Relaxed structures from a DFT study of an adlayer of CH3 on Mo(111)

They can include metastable forms and reference structures, such as a clean host or a free molecule. Learned potentials proposed many of the starting structures, and made any amorphous part.

A slab (C11H33Mo84), relaxed in rev-vdW-DF2 with the first 42 atoms held:
128
Lattice="11.7814 0 0 -5.8907 10.203 0 0 0 27.5" pbc="T T F"
Mo 9.257 0.486 6
Mo 1.683 1.943 6
Mo 5.891 3.401 6
Mo -1.683 4.859 6
Mo 2.525 6.316 6
Mo 6.732 7.774 6
Mo -0.841 9.231 6
Mo 6.732 0.972 6.909
Mo -0.841 2.429 6.909
Mo 3.366 3.887 6.909
Mo 7.574 5.344 6.909
Mo 0 6.802 6.909
Mo 4.208 8.26 6.909
Mo -3.366 9.717 6.909
Mo 0 0 7.818
Mo 4.208 1.458 7.818
Mo 8.415 2.915 7.818
Mo 0.842 4.373 7.818
Mo 5.049 5.83 7.818
Mo -2.525 7.288 7.818
Mo 1.683 8.745 7.818
Mo 9.257 0.486 8.727
Mo 1.683 1.943 8.727
Mo 5.891 3.401 8.727
Mo -1.683 4.859 8.727
Mo 2.525 6.316 8.727
Mo 6.732 7.774 8.727
Mo -0.841 9.231 8.727
Mo 6.732 0.972 9.636
Mo -0.841 2.429 9.636
Mo 3.366 3.887 9.636
Mo 7.574 5.344 9.636
Mo 0 6.802 9.636
Mo 4.208 8.26 9.636
Mo -3.366 9.717 9.636
Mo 0 0 10.545
Mo 4.208 1.458 10.545
Mo 8.415 2.915 10.545
Mo 0.842 4.373 10.545
Mo 5.049 5.83 10.545
Mo -2.525 7.288 10.545
Mo 1.683 8.745 10.545
Mo 9.25 0.481 11.46
Mo 1.681 1.946 11.463
Mo 5.887 3.398 11.457
Mo -1.689 4.851 11.457
Mo 2.526 6.314 11.454
Mo 6.733 7.77 11.463
Mo -0.849 9.232 11.454
Mo 6.738 0.983 12.348
Mo 3.375 3.865 12.349
Mo 7.55 5.338 12.346
Mo -0.001 6.797 12.289
Mo -0.846 2.403 12.36
Mo 4.225 8.258 12.361
Mo -3.383 9.723 12.361
Mo 4.197 1.457 13.284
Mo 8.405 2.904 13.281
Mo 0.84 4.35 13.296
Mo 5.047 5.822 13.284
Mo -2.552 7.282 13.296
Mo 1.686 8.754 13.294
Mo 5.883 10.198 13.277
Mo -1.7 4.813 14.125
Mo 2.546 6.32 14.129
Mo -0.882 9.244 14.127
Mo 9.271 0.485 14.214
Mo 1.665 1.904 14.214
Mo 5.877 3.39 14.249
Mo 6.701 7.783 14.215
Mo -0.013 6.791 14.947
Mo 6.745 0.94 15.086
Mo -0.844 2.452 15.135
Mo 3.317 3.863 15.09
Mo 7.566 5.365 15.084
Mo 4.157 8.239 15.136
Mo -3.356 9.677 15.138
Mo 0.829 4.418 15.8
Mo -2.494 7.243 15.8
Mo 1.619 8.715 15.796
Mo 4.236 1.403 15.885
Mo 8.415 2.964 15.881
Mo 4.975 5.799 15.884
Mo 5.874 10.188 15.878
C 6.124 0.181 17.113
C 2.971 4.77 17.119
C 8.519 5.205 17.116
C -0.034 6.775 17.195
H -0.838 2.271 17.28
H -2.507 4.394 17.272
H 3.314 5.823 17.278
H 4.298 8.311 17.289
H -3.506 9.761 17.283
H -0.85 10.155 17.272
C -0.126 3.144 17.357
C 3.187 8.502 17.357
C -3.11 8.706 17.36
H 1.918 4.895 17.516
H -2.65 6.066 17.522
H 0.65 9.411 17.512
H 0.109 5.776 17.666
H -0.975 7.141 17.664
H 0.749 7.4 17.676
H 6.431 0.88 17.902
H 0.733 2.715 17.894
H 3.421 4.155 17.909
H 7.76 5.104 17.903
H -3.913 8.182 17.9
H 3.134 9.457 17.902
C 3.609 1.748 17.961
C 8.425 2.241 17.954
H -0.664 3.83 18.033
C 5.588 6.165 17.96
H 2.844 7.69 18.02
H -2.244 8.826 18.033
C 5.87 10.183 18.037
H 8.467 1.158 18.116
H 2.651 2.252 18.126
H 6.506 6.739 18.122
H 4.43 2.418 18.297
H 7.436 2.616 18.296
H 5.754 5.119 18.296
H 10.823 0.422 18.413
H 0.829 0.568 18.421
H 5.952 9.15 18.414
H 3.651 0.852 18.598
H 9.184 2.723 18.589
H 4.793 6.58 18.597

A slab (C11H33Mo84), relaxed in rev-vdW-DF2 with the first 42 atoms held:
128
Lattice="11.7814 0 0 -5.8907 10.203 0 0 0 27.5" pbc="T T F"
Mo 9.257 0.486 6
Mo 1.683 1.943 6
Mo 5.891 3.401 6
Mo -1.683 4.859 6
Mo 2.525 6.316 6
Mo 6.732 7.774 6
Mo -0.841 9.231 6
Mo 6.732 0.972 6.909
Mo -0.841 2.429 6.909
Mo 3.366 3.887 6.909
Mo 7.574 5.344 6.909
Mo 0 6.802 6.909
Mo 4.208 8.26 6.909
Mo -3.366 9.717 6.909
Mo 0 0 7.818
Mo 4.208 1.458 7.818
Mo 8.415 2.915 7.818
Mo 0.842 4.373 7.818
Mo 5.049 5.83 7.818
Mo -2.525 7.288 7.818
Mo 1.683 8.745 7.818
Mo 9.257 0.486 8.727
Mo 1.683 1.943 8.727
Mo 5.891 3.401 8.727
Mo -1.683 4.859 8.727
Mo 2.525 6.316 8.727
Mo 6.732 7.774 8.727
Mo -0.841 9.231 8.727
Mo 6.732 0.972 9.636
Mo -0.841 2.429 9.636
Mo 3.366 3.887 9.636
Mo 7.574 5.344 9.636
Mo 0 6.802 9.636
Mo 4.208 8.26 9.636
Mo -3.366 9.717 9.636
Mo 0 0 10.545
Mo 4.208 1.458 10.545
Mo 8.415 2.915 10.545
Mo 0.842 4.373 10.545
Mo 5.049 5.83 10.545
Mo -2.525 7.288 10.545
Mo 1.683 8.745 10.545
Mo 5.889 3.4 11.447
Mo 9.253 0.476 11.457
Mo 1.677 1.939 11.463
Mo -1.684 4.862 11.461
Mo 2.51 6.309 11.456
Mo 6.735 7.777 11.462
Mo -0.835 9.225 11.458
Mo -0.851 2.417 12.349
Mo 7.563 5.327 12.343
Mo 4.198 8.243 12.349
Mo 6.723 0.979 12.359
Mo 3.38 3.876 12.354
Mo -0.013 6.786 12.373
Mo -3.346 9.704 12.359
Mo 4.213 1.46 13.265
Mo 8.393 2.912 13.252
Mo 0.833 4.354 13.304
Mo 5.047 5.814 13.25
Mo -2.53 7.287 13.297
Mo 1.676 8.737 13.293
Mo 5.884 10.196 13.296
Mo 9.222 0.523 14.168
Mo 1.709 1.928 14.17
Mo 5.877 3.395 14.211
Mo -1.742 4.854 14.19
Mo 2.559 6.28 14.162
Mo 6.716 7.745 14.177
Mo -0.834 9.247 14.191
Mo 6.74 0.964 15.133
Mo -0.853 2.418 15.062
Mo 3.356 3.898 15.12
Mo 7.553 5.337 15.092
Mo -0.008 6.781 15.091
Mo 4.206 8.247 15.064
Mo -3.374 9.71 15.097
Mo 0.814 4.239 15.794
Mo 1.634 8.695 15.77
Mo 5.882 10.102 15.781
Mo 4.225 1.434 15.87
Mo 8.379 2.927 15.869
Mo 5 5.821 15.878
Mo -2.571 7.257 15.894
H 7.063 5.365 17.185
H 0.371 6.187 17.177
C 7.185 0.033 17.311
H 6.886 1.113 17.315
H -1.383 2.437 17.267
C -0.477 3.103 17.314
C 2.398 3.793 17.293
H 3.514 3.825 17.334
C 7.833 6.192 17.27
C 1.053 7.093 17.251
C 4.595 9.019 17.322
C -4.284 10.042 17.311
H -3.165 10.104 17.316
H 2.047 6.688 17.486
H 3.627 8.495 17.468
H 7.276 7.076 17.613
H 1.286 0.807 17.748
H 4.402 10.049 17.701
H 8.178 0.022 17.789
H 2.114 2.843 17.75
H -0.867 4.014 17.804
C -1.853 7.911 17.875
H -1.113 8.717 17.864
C 4.501 1.51 18.021
H 0.187 2.577 18.014
C 8.077 3.104 18.013
H 2.1 4.619 17.964
C 4.707 5.795 18.035
H 5.293 8.515 18.001
H -4.508 9.233 18.021
H 0.564 9.764 17.98
H -3.308 5.822 18.08
H 0.632 7.614 18.122
H 5.243 2.265 18.329
H 7.045 3.312 18.333
H 4.818 0.531 18.409
H 8.729 3.908 18.385
H 5.017 4.805 18.419
H 3.684 5.989 18.385
H -1.408 7.022 18.355
H 3.539 1.759 18.492
H 8.406 2.163 18.487
H 5.376 6.544 18.485
H -2.705 8.215 18.5

A slab (C11H33Mo84), relaxed in rev-vdW-DF2 with the first 42 atoms held:
128
Lattice="11.7814 0 0 -5.8907 10.203 0 0 0 27.5" pbc="T T F"
Mo 9.257 0.486 6
Mo 1.683 1.943 6
Mo 5.891 3.401 6
Mo -1.683 4.859 6
Mo 2.525 6.316 6
Mo 6.732 7.774 6
Mo -0.841 9.231 6
Mo 6.732 0.972 6.909
Mo -0.841 2.429 6.909
Mo 3.366 3.887 6.909
Mo 7.574 5.344 6.909
Mo 0 6.802 6.909
Mo 4.208 8.26 6.909
Mo -3.366 9.717 6.909
Mo 0 0 7.818
Mo 4.208 1.458 7.818
Mo 8.415 2.915 7.818
Mo 0.842 4.373 7.818
Mo 5.049 5.83 7.818
Mo -2.525 7.288 7.818
Mo 1.683 8.745 7.818
Mo 9.257 0.486 8.727
Mo 1.683 1.943 8.727
Mo 5.891 3.401 8.727
Mo -1.683 4.859 8.727
Mo 2.525 6.316 8.727
Mo 6.732 7.774 8.727
Mo -0.841 9.231 8.727
Mo 6.732 0.972 9.636
Mo -0.841 2.429 9.636
Mo 3.366 3.887 9.636
Mo 7.574 5.344 9.636
Mo 0 6.802 9.636
Mo 4.208 8.26 9.636
Mo -3.366 9.717 9.636
Mo 0 0 10.545
Mo 4.208 1.458 10.545
Mo 8.415 2.915 10.545
Mo 0.842 4.373 10.545
Mo 5.049 5.83 10.545
Mo -2.525 7.288 10.545
Mo 1.683 8.745 10.545
Mo 9.252 0.481 11.458
Mo 1.684 1.941 11.455
Mo 5.894 3.396 11.465
Mo -1.69 4.86 11.45
Mo 2.52 6.308 11.458
Mo 6.729 7.778 11.462
Mo -0.847 9.232 11.455
Mo -0.843 2.425 12.292
Mo 0.006 6.817 12.34
Mo 6.71 0.962 12.362
Mo 3.386 3.883 12.362
Mo 7.558 5.35 12.36
Mo 4.205 8.233 12.357
Mo -3.359 9.697 12.351
Mo 4.204 1.448 13.291
Mo 8.395 2.913 13.3
Mo 0.844 4.383 13.289
Mo 5.042 5.824 13.274
Mo -2.535 7.292 13.28
Mo 1.673 8.733 13.263
Mo 5.886 10.181 13.303
Mo 9.235 0.429 14.134
Mo 1.699 1.947 14.128
Mo -1.72 4.883 14.122
Mo 5.864 3.406 14.219
Mo 2.544 6.319 14.211
Mo 6.719 7.733 14.214
Mo -0.86 9.228 14.245
Mo -0.86 2.427 14.951
Mo 6.729 0.996 15.093
Mo 3.317 3.865 15.134
Mo 7.59 5.308 15.132
Mo 0.014 6.784 15.08
Mo 4.206 8.275 15.133
Mo -3.423 9.698 15.095
Mo 11.75 0.048 15.811
Mo 8.434 2.85 15.808
Mo 0.784 4.351 15.783
Mo 4.119 1.427 15.892
Mo 5.038 5.806 15.873
Mo -2.492 7.247 15.884
Mo 1.658 8.708 15.871
C 2.12 0.412 17.12
C -0.586 6.007 17.109
H 6.911 0.434 17.176
C 7.756 1.193 17.226
C -0.944 2.324 17.191
H 2.433 1.475 17.265
H 3.439 3.928 17.318
C 7.872 4.385 17.344
H 7.542 5.46 17.306
H -1.678 5.837 17.288
H 4.199 8.07 17.261
H 8.672 0.621 17.428
C 2.335 4.141 17.357
C 4.905 8.95 17.355
H 1.066 0.504 17.525
H -0.234 4.996 17.479
H 11.008 1.318 17.641
H 9.861 2.614 17.643
H -0.207 2.971 17.709
H 7.064 3.889 17.898
H 2.276 5.102 17.889
H -0.233 6.671 17.909
H 5.765 8.515 17.887
H -3.299 10.02 17.914
C 4.747 1.792 17.963
H 1.95 3.34 18.013
H 8.775 4.432 17.976
C 5.046 5.784 18.032
C -3.086 7.617 17.969
C 1.643 8.183 17.979
H 4.354 9.611 18.044
H 7.452 1.728 18.141
H 5.6 2.466 18.1
H -4.045 8.118 18.142
H 1.806 7.128 18.238
H 5.037 0.779 18.311
H -2.264 8.295 18.286
H 0.634 8.485 18.326
H 5.127 4.753 18.411
H 4.114 6.231 18.416
H 5.901 6.37 18.408
H 2.375 8.803 18.52
H 3.923 2.129 18.61
H -3.031 6.729 18.617

A slab (C12H36Mo84), relaxed in rev-vdW-DF2 with the first 42 atoms held:
132
Lattice="11.7814 0 0 -5.8907 10.203 0 0 0 27.5" pbc="T T F"
Mo 9.257 0.486 6
Mo 1.683 1.943 6
Mo 5.891 3.401 6
Mo -1.683 4.859 6
Mo 2.525 6.316 6
Mo 6.732 7.774 6
Mo -0.841 9.231 6
Mo 6.732 0.972 6.909
Mo -0.841 2.429 6.909
Mo 3.366 3.887 6.909
Mo 7.574 5.344 6.909
Mo 0 6.802 6.909
Mo 4.208 8.26 6.909
Mo -3.366 9.717 6.909
Mo 0 0 7.818
Mo 4.208 1.458 7.818
Mo 8.415 2.915 7.818
Mo 0.842 4.373 7.818
Mo 5.049 5.83 7.818
Mo -2.525 7.288 7.818
Mo 1.683 8.745 7.818
Mo 9.257 0.486 8.727
Mo 1.683 1.943 8.727
Mo 5.891 3.401 8.727
Mo -1.683 4.859 8.727
Mo 2.525 6.316 8.727
Mo 6.732 7.774 8.727
Mo -0.841 9.231 8.727
Mo 6.732 0.972 9.636
Mo -0.841 2.429 9.636
Mo 3.366 3.887 9.636
Mo 7.574 5.344 9.636
Mo 0 6.802 9.636
Mo 4.208 8.26 9.636
Mo -3.366 9.717 9.636
Mo 0 0 10.545
Mo 4.208 1.458 10.545
Mo 8.415 2.915 10.545
Mo 0.842 4.373 10.545
Mo 5.049 5.83 10.545
Mo -2.525 7.288 10.545
Mo 1.683 8.745 10.545
Mo -0.846 9.222 11.447
Mo 9.251 0.476 11.464
Mo 1.669 1.956 11.458
Mo 5.895 3.404 11.455
Mo -1.692 4.847 11.468
Mo 2.534 6.313 11.456
Mo 6.733 7.764 11.462
Mo 6.737 0.969 12.347
Mo 3.367 3.87 12.332
Mo -0.007 6.787 12.308
Mo -0.852 2.413 12.373
Mo 7.557 5.329 12.386
Mo 4.226 8.248 12.358
Mo -3.391 9.73 12.351
Mo 4.19 1.449 13.241
Mo 11.771 0.003 13.274
Mo 8.406 2.905 13.303
Mo 0.838 4.363 13.305
Mo 5.081 5.815 13.312
Mo -2.558 7.272 13.274
Mo 1.676 8.738 13.288
Mo 5.857 3.362 14.148
Mo 2.569 6.315 14.129
Mo -0.897 9.236 14.124
Mo 9.276 0.486 14.195
Mo 1.656 1.922 14.204
Mo -1.718 4.802 14.178
Mo 6.701 7.772 14.23
Mo -0.02 6.8 14.981
Mo 6.717 0.905 15.076
Mo 3.331 3.847 15.061
Mo 4.163 8.23 15.093
Mo -3.389 9.726 15.098
Mo -0.813 2.441 15.164
Mo 7.579 5.326 15.29
Mo -2.572 7.323 15.746
Mo 0.865 4.458 15.808
Mo 1.654 8.722 15.795
Mo 11.762 0.014 15.884
Mo 4.142 1.463 15.859
Mo 8.331 2.819 15.912
Mo 4.989 5.788 15.922
H 6.604 3.009 16.945
C 6.573 4.146 16.967
H 5.45 4.132 17.063
C 3.046 4.709 17.124
H 4.485 8.667 17.14
H 6.127 0.949 17.156
C 0.439 6.897 17.189
C 3.378 8.895 17.227
H -0.907 2.441 17.285
C -2.961 5.774 17.35
H 3.42 5.752 17.343
C -2.987 8.828 17.312
H -3.265 9.91 17.322
C 0.608 10.083 17.251
C -0.166 3.289 17.367
H -2.686 4.724 17.487
H 2.005 4.843 17.53
H 1.378 7.403 17.533
H -0.286 9.513 17.532
H 3.318 9.957 17.479
H -1.989 6.276 17.572
H 0.538 5.901 17.677
H -0.372 7.376 17.76
H -2.02 8.793 17.845
H 3.47 4.049 17.89
H 6.31 7.354 17.904
H -3.752 8.346 17.937
C 0.264 0.216 18.021
C 3.896 1.761 18.01
C 8.6 2.212 18.039
H 0.638 2.858 17.983
H -0.722 4.035 17.958
H 6.944 4.436 17.959
C 5.473 6.647 17.96
H 8.113 6.068 18.138
H 3.126 8.289 18.112
H 1.276 10.177 18.119
H 1.147 0.791 18.329
H 9.282 1.382 18.261
H 2.885 2.108 18.273
H 4.631 2.484 18.406
H 6.231 9.399 18.435
H 11.148 0.684 18.456
H 4.08 0.8 18.516
H 7.637 1.999 18.527
H 9.01 3.105 18.543
H 4.64 7.144 18.472
H 5.772 5.812 18.611

A slab (C12H36Mo84), relaxed in rev-vdW-DF2 with the first 42 atoms held:
132
Lattice="11.7814 0 0 -5.8907 10.203 0 0 0 27.5" pbc="T T F"
Mo 9.257 0.486 6
Mo 1.683 1.943 6
Mo 5.891 3.401 6
Mo -1.683 4.859 6
Mo 2.525 6.316 6
Mo 6.732 7.774 6
Mo -0.841 9.231 6
Mo 6.732 0.972 6.909
Mo -0.841 2.429 6.909
Mo 3.366 3.887 6.909
Mo 7.574 5.344 6.909
Mo 0 6.802 6.909
Mo 4.208 8.26 6.909
Mo -3.366 9.717 6.909
Mo 0 0 7.818
Mo 4.208 1.458 7.818
Mo 8.415 2.915 7.818
Mo 0.842 4.373 7.818
Mo 5.049 5.83 7.818
Mo -2.525 7.288 7.818
Mo 1.683 8.745 7.818
Mo 9.257 0.486 8.727
Mo 1.683 1.943 8.727
Mo 5.891 3.401 8.727
Mo -1.683 4.859 8.727
Mo 2.525 6.316 8.727
Mo 6.732 7.774 8.727
Mo -0.841 9.231 8.727
Mo 6.732 0.972 9.636
Mo -0.841 2.429 9.636
Mo 3.366 3.887 9.636
Mo 7.574 5.344 9.636
Mo 0 6.802 9.636
Mo 4.208 8.26 9.636
Mo -3.366 9.717 9.636
Mo 0 0 10.545
Mo 4.208 1.458 10.545
Mo 8.415 2.915 10.545
Mo 0.842 4.373 10.545
Mo 5.049 5.83 10.545
Mo -2.525 7.288 10.545
Mo 1.683 8.745 10.545
Mo 6.726 7.766 11.445
Mo 9.248 0.497 11.461
Mo 1.682 1.948 11.457
Mo 5.882 3.389 11.464
Mo -1.673 4.856 11.461
Mo 2.523 6.307 11.463
Mo -0.845 9.222 11.46
Mo -0.842 2.414 12.342
Mo 7.567 5.328 12.302
Mo -3.355 9.716 12.324
Mo 6.724 0.952 12.371
Mo 3.349 3.872 12.385
Mo 0.019 6.793 12.368
Mo 4.185 8.274 12.353
Mo 4.2 1.445 13.293
Mo 8.412 2.903 13.301
Mo 0.868 4.367 13.321
Mo 5.011 5.811 13.267
Mo -2.529 7.285 13.287
Mo 1.676 8.744 13.275
Mo 5.878 10.195 13.26
Mo -1.65 4.872 14.136
Mo 6.682 7.766 14.11
Mo 9.233 0.466 14.205
Mo 1.646 1.905 14.154
Mo 5.855 3.337 14.175
Mo 2.496 6.319 14.234
Mo -0.814 9.231 14.202
Mo 7.538 5.334 14.969
Mo -3.37 9.66 15.046
Mo -0.883 2.395 15.067
Mo -0.062 6.802 15.136
Mo 4.208 8.269 15.101
Mo 6.761 0.983 15.164
Mo 3.364 3.856 15.284
Mo 4.997 5.845 15.741
Mo 8.441 2.99 15.803
Mo -2.589 7.235 15.794
Mo 4.131 1.361 15.908
Mo 0.78 4.34 15.915
Mo 1.686 8.757 15.882
Mo 5.909 10.135 15.878
H 2.385 1.529 16.947
C 2.353 2.666 16.967
H 1.231 2.66 17.053
C -1.161 3.298 17.116
C -3.928 8.942 17.104
C 7.973 5.414 17.189
H 0.146 7.341 17.177
H 6.735 0.921 17.284
H -0.794 4.349 17.317
C 4.624 4.276 17.333
C 4.577 7.331 17.318
C -0.979 7.391 17.306
H 4.281 8.408 17.331
H -5.015 8.815 17.334
C 7.455 1.787 17.364
H 4.91 3.227 17.46
H 9.58 3.434 17.522
H -2.846 5.853 17.546
H -3.599 7.919 17.459
H 5.593 4.784 17.553
H -1.147 8.421 17.645
H 8.011 4.4 17.65
H 7.177 5.915 17.763
H -0.729 2.654 17.892
C 1.284 5.193 17.945
H 2.206 5.784 17.896
H 3.811 6.833 17.929
H 5.538 7.304 17.863
H -3.524 9.588 17.894
C 11.244 0.325 17.985
C 4.463 0.783 18.039
H 8.282 1.364 17.954
H 6.895 2.507 17.983
H 2.722 2.966 17.957
C 1.892 8.873 18.029
H 10.281 0.827 18.135
H 3.923 4.554 18.133
H -1.141 6.696 18.145
H -0.819 10.093 18.224
H 0.272 0.981 18.364
H 0.513 5.805 18.426
H 1.978 7.848 18.424
H 2.767 9.456 18.352
H 4.978 1.625 18.53
H 0.986 9.329 18.458
H 3.511 0.66 18.578
H 1.456 4.335 18.614
H 5.373 9.626 18.616

A slab (C12H36Mo84), relaxed in rev-vdW-DF2 with the first 42 atoms held:
132
Lattice="11.7814 0 0 -5.8907 10.203 0 0 0 27.5" pbc="T T F"
Mo 9.257 0.486 6
Mo 1.683 1.943 6
Mo 5.891 3.401 6
Mo -1.683 4.859 6
Mo 2.525 6.316 6
Mo 6.732 7.774 6
Mo -0.841 9.231 6
Mo 6.732 0.972 6.909
Mo -0.841 2.429 6.909
Mo 3.366 3.887 6.909
Mo 7.574 5.344 6.909
Mo 0 6.802 6.909
Mo 4.208 8.26 6.909
Mo -3.366 9.717 6.909
Mo 0 0 7.818
Mo 4.208 1.458 7.818
Mo 8.415 2.915 7.818
Mo 0.842 4.373 7.818
Mo 5.049 5.83 7.818
Mo -2.525 7.288 7.818
Mo 1.683 8.745 7.818
Mo 9.257 0.486 8.727
Mo 1.683 1.943 8.727
Mo 5.891 3.401 8.727
Mo -1.683 4.859 8.727
Mo 2.525 6.316 8.727
Mo 6.732 7.774 8.727
Mo -0.841 9.231 8.727
Mo 6.732 0.972 9.636
Mo -0.841 2.429 9.636
Mo 3.366 3.887 9.636
Mo 7.574 5.344 9.636
Mo 0 6.802 9.636
Mo 4.208 8.26 9.636
Mo -3.366 9.717 9.636
Mo 0 0 10.545
Mo 4.208 1.458 10.545
Mo 8.415 2.915 10.545
Mo 0.842 4.373 10.545
Mo 5.049 5.83 10.545
Mo -2.525 7.288 10.545
Mo 1.683 8.745 10.545
Mo 6.728 7.764 11.446
Mo 9.242 0.498 11.458
Mo 1.687 1.947 11.455
Mo 5.882 3.39 11.468
Mo -1.674 4.855 11.456
Mo 2.526 6.307 11.462
Mo -0.847 9.222 11.464
Mo -0.841 2.413 12.332
Mo 7.566 5.329 12.308
Mo -3.361 9.714 12.347
Mo 6.722 0.955 12.373
Mo 3.349 3.871 12.386
Mo 0.018 6.79 12.358
Mo 4.182 8.273 12.351
Mo 5.873 10.194 13.241
Mo 4.198 1.447 13.303
Mo 8.411 2.905 13.305
Mo 0.873 4.357 13.312
Mo 5.015 5.814 13.274
Mo -2.532 7.28 13.289
Mo 1.673 8.748 13.274
Mo 1.65 1.903 14.147
Mo -1.639 4.857 14.129
Mo 6.677 7.778 14.124
Mo 9.23 0.464 14.204
Mo 5.856 3.344 14.178
Mo 2.493 6.314 14.23
Mo -0.823 9.232 14.195
Mo 7.554 5.342 14.982
Mo -0.877 2.389 15.061
Mo -0.045 6.772 15.093
Mo 4.184 8.268 15.098
Mo -3.382 9.65 15.077
Mo 6.76 0.983 15.164
Mo 3.37 3.867 15.289
Mo 5 5.865 15.746
Mo 8.439 3 15.808
Mo -2.554 7.264 15.796
Mo 11.715 0.005 15.858
Mo 4.122 1.361 15.912
Mo 0.781 4.331 15.922
Mo 1.663 8.759 15.884
H 2.395 1.55 16.943
C 2.365 2.687 16.967
H 1.242 2.673 17.064
C -1.163 3.251 17.124
H 0.277 7.208 17.141
C 8.013 5.44 17.189
C -0.83 7.435 17.228
H -3.972 9.693 17.158
H 6.663 0.985 17.283
H -0.792 4.296 17.342
C 4.612 4.314 17.349
C 4.587 7.37 17.311
H 4.307 8.452 17.32
C -3.599 8.625 17.252
C 7.406 1.832 17.367
H 4.887 3.264 17.486
H 9.577 3.38 17.531
H -2.832 5.95 17.533
H -4.492 8.053 17.533
H -0.892 8.496 17.481
H 5.586 4.815 17.57
H 8.116 4.444 17.677
H 7.2 5.917 17.759
H 5.554 7.337 17.843
H -0.735 2.593 17.89
H 2.099 5.905 17.899
H 3.823 6.888 17.938
C 11.471 0.303 18.009
C 4.391 0.753 18.039
H 8.208 1.399 17.983
H 6.85 2.579 17.957
H 2.736 2.976 17.959
C 1.268 5.191 17.959
C 1.946 8.963 18.02
H 3.906 4.609 18.138
H -1.082 6.827 18.113
H -2.93 8.719 18.12
H 10.459 0.65 18.272
H 2.83 9.537 18.331
H -0.819 10.124 18.26
H 0.424 1.025 18.407
H 2.021 7.942 18.434
H 3.428 0.54 18.527
H 4.803 1.645 18.544
H 0.433 5.682 18.474
H 1.049 9.432 18.454
H 5.764 9.545 18.515
H 1.577 4.358 18.607

A slab (C12H36Mo84), relaxed in rev-vdW-DF2 with the first 42 atoms held:
132
Lattice="11.7814 0 0 -5.8907 10.203 0 0 0 27.5" pbc="T T F"
Mo 9.257 0.486 6
Mo 1.683 1.943 6
Mo 5.891 3.401 6
Mo -1.683 4.859 6
Mo 2.525 6.316 6
Mo 6.732 7.774 6
Mo -0.841 9.231 6
Mo 6.732 0.972 6.909
Mo -0.841 2.429 6.909
Mo 3.366 3.887 6.909
Mo 7.574 5.344 6.909
Mo 0 6.802 6.909
Mo 4.208 8.26 6.909
Mo -3.366 9.717 6.909
Mo 0 0 7.818
Mo 4.208 1.458 7.818
Mo 8.415 2.915 7.818
Mo 0.842 4.373 7.818
Mo 5.049 5.83 7.818
Mo -2.525 7.288 7.818
Mo 1.683 8.745 7.818
Mo 9.257 0.486 8.727
Mo 1.683 1.943 8.727
Mo 5.891 3.401 8.727
Mo -1.683 4.859 8.727
Mo 2.525 6.316 8.727
Mo 6.732 7.774 8.727
Mo -0.841 9.231 8.727
Mo 6.732 0.972 9.636
Mo -0.841 2.429 9.636
Mo 3.366 3.887 9.636
Mo 7.574 5.344 9.636
Mo 0 6.802 9.636
Mo 4.208 8.26 9.636
Mo -3.366 9.717 9.636
Mo 0 0 10.545
Mo 4.208 1.458 10.545
Mo 8.415 2.915 10.545
Mo 0.842 4.373 10.545
Mo 5.049 5.83 10.545
Mo -2.525 7.288 10.545
Mo 1.683 8.745 10.545
Mo 5.886 3.402 11.449
Mo 9.254 0.475 11.455
Mo 1.68 1.936 11.456
Mo -1.67 4.857 11.461
Mo 2.515 6.318 11.458
Mo 6.727 7.772 11.458
Mo -0.849 9.235 11.461
Mo -0.854 2.424 12.328
Mo 3.365 3.898 12.322
Mo 7.597 5.347 12.35
Mo 6.73 0.964 12.352
Mo -0.009 6.8 12.373
Mo 4.21 8.247 12.371
Mo -3.376 9.697 12.354
Mo 8.41 2.916 13.247
Mo 4.204 1.458 13.293
Mo 0.834 4.362 13.302
Mo 5.046 5.845 13.277
Mo -2.522 7.276 13.274
Mo 1.66 8.737 13.288
Mo 5.874 10.177 13.293
Mo 9.233 0.499 14.146
Mo 1.664 1.891 14.122
Mo 5.9 3.443 14.156
Mo -1.703 4.858 14.208
Mo 2.483 6.349 14.187
Mo 6.745 7.763 14.218
Mo -0.855 9.185 14.177
Mo 3.387 3.892 15.017
Mo 6.686 0.965 15.078
Mo -0.866 2.427 15.062
Mo 7.574 5.344 15.105
Mo 4.193 8.269 15.119
Mo -3.381 9.74 15.078
Mo -0.019 6.738 15.167
Mo 4.198 1.439 15.796
Mo 0.88 4.276 15.788
Mo -0.003 0.033 15.912
Mo 8.438 2.91 15.854
Mo 5.052 5.876 15.855
Mo -2.513 7.269 15.892
Mo 1.664 8.802 15.894
C 3.727 9.459 16.968
H 10.159 0.233 17.144
C 0.042 2.24 17.111
H -3.116 9.175 17.093
H 2.725 9.985 17.092
H 7.026 1.385 17.16
C 3.25 3.315 17.196
H 7.735 5.017 17.236
C -2.315 9.977 17.18
H 0.747 1.38 17.328
C 5.915 1.613 17.253
C 6.663 5.357 17.291
H 0.016 6.789 17.295
H -1.365 9.459 17.343
C 0.361 5.717 17.357
H 3.125 2.241 17.502
H 0.708 3.056 17.504
H 5.88 2.662 17.571
H 2.376 3.787 17.692
H 4.103 3.707 17.762
H 6.14 4.514 17.77
C 4.094 6.42 17.788
H 3.045 6.727 17.756
H -0.734 2.215 17.884
H 1.291 5.793 17.943
H 6.527 8.307 17.89
H 3.866 8.874 17.888
C -5.338 9.4 17.948
C 8.852 2.915 17.999
H -0.422 5.232 17.959
H 6.699 6.201 17.99
C -2.491 6.887 18.028
C 1.026 8.821 18.022
H 3.248 0.246 18.121
H 5.651 0.963 18.099
H 9.643 3.624 18.285
H -2.459 5.831 18.326
H 4.684 7.197 18.295
H -0.013 8.591 18.285
H 9.132 1.908 18.357
H 4.168 5.515 18.412
H -3.408 7.347 18.437
H 1.665 8.018 18.436
H -4.435 9.796 18.426
H 7.923 3.2 18.519
H -1.633 7.409 18.482
H 5.612 9.643 18.628
H 1.311 9.743 18.553
